Relaxed crystal structures

CrRu3Si2 (P-3m1), relaxed in r2SCAN:
{"group": "P-3m1", "cell": {"a": 4.136, "c": 5.095}, "sites": [["Cr", "1a", 0, 0, 0], ["Ru", "1b", 0, 0, 0.5], ["Ru", "2d", "1/3", "2/3", 0.8264], ["Si", "2d", "1/3", "2/3", 0.3219]]}

VRu3Si2 (P-3m1), relaxed in r2SCAN:
{"group": "P-3m1", "cell": {"a": 4.141, "c": 5.113}, "sites": [["V", "1a", 0, 0, 0], ["Ru", "1b", 0, 0, 0.5], ["Ru", "2d", "1/3", "2/3", 0.8254], ["Si", "2d", "1/3", "2/3", 0.3222]]}

VRu3Ge2 (P-3m1), relaxed in r2SCAN:
{"group": "P-3m1", "cell": {"a": 4.224, "c": 5.247}, "sites": [["V", "1a", 0, 0, 0], ["Ru", "1b", 0, 0, 0.5], ["Ru", "2d", "1/3", "2/3", 0.8298], ["Ge", "2d", "1/3", "2/3", 0.3144]]}

CrRu3Al2 (P-3m1), relaxed in r2SCAN:
{"group": "P-3m1", "cell": {"a": 4.217, "c": 5.155}, "sites": [["Cr", "1a", 0, 0, 0], ["Ru", "1b", 0, 0, 0.5], ["Ru", "2d", "1/3", "2/3", 0.8333], ["Al", "2d", "1/3", "2/3", 0.3311]]}

Cr2Ru3Al (P-3m1), relaxed in r2SCAN:
{"group": "P-3m1", "cell": {"a": 4.207, "c": 5.169}, "sites": [["Al", "1a", 0, 0, 0], ["Ru", "1b", 0, 0, 0.5], ["Ru", "2d", "1/3", "2/3", 0.8314], ["Cr", "2d", "1/3", "2/3", 0.3296]]}

Cr2Ru3Al (P-3m1), relaxed in PBEsol:
{"group": "P-3m1", "cell": {"a": 4.163, "c": 5.126}, "sites": [["Al", "1a", 0, 0, 0], ["Ru", "1b", 0, 0, 0.5], ["Ru", "2d", "1/3", "2/3", 0.8341], ["Cr", "2d", "1/3", "2/3", 0.3423]]}

VRu3Si2 (P4/nmm), relaxed in r2SCAN:
{"group": "P4/nmm", "origin": 2, "cell": {"a": 4.148, "c": 8.837}, "sites": [["Ru", "2a", 0.75, 0.25, 0], ["Ru", "4f", 0.75, 0.25, 0.3396], ["V", "2c", 0.25, 0.25, 0.1684], ["Si", "2c", 0.25, 0.25, 0.8356], ["Si", "2c", 0.25, 0.25, 0.4977]]}

VRu3Ge2 (P4/nmm), relaxed in r2SCAN:
{"group": "P4/nmm", "origin": 2, "cell": {"a": 4.231, "c": 9.04}, "sites": [["Ru", "2a", 0.75, 0.25, 0], ["Ru", "4f", 0.75, 0.25, 0.335], ["V", "2c", 0.25, 0.25, 0.1674], ["Ge", "2c", 0.25, 0.25, 0.8364], ["Ge", "2c", 0.25, 0.25, 0.4961]]}

Hf2VRu3 (P-3m1), relaxed in r2SCAN:
{"group": "P-3m1", "cell": {"a": 4.462, "c": 5.495}, "sites": [["V", "1a", 0, 0, 0], ["Ru", "1b", 0, 0, 0.5], ["Ru", "2d", "1/3", "2/3", 0.8359], ["Hf", "2d", "1/3", "2/3", 0.3241]]}

V2Ru3Sb (P-3m1), relaxed in PBEsol:
{"group": "P-3m1", "cell": {"a": 4.28, "c": 5.369}, "sites": [["Sb", "1a", 0, 0, 0], ["Ru", "1b", 0, 0, 0.5], ["Ru", "2d", "1/3", "2/3", 0.8371], ["V", "2d", "1/3", "2/3", 0.3647]]}

VRu3Si2 (Cmcm), relaxed in r2SCAN:
{"group": "Cmcm", "cell": {"a": 4.145, "b": 12.511, "c": 5.86}, "sites": [["V", "4c", 0, 0.3333, 0.25], ["Si", "4c", 0, -0.0038, 0.25], ["Si", "4c", 0, 0.6717, 0.25], ["Ru", "4b", 0, 0.5, 0], ["Ru", "8f", 0, 0.1632, 0.0048]]}
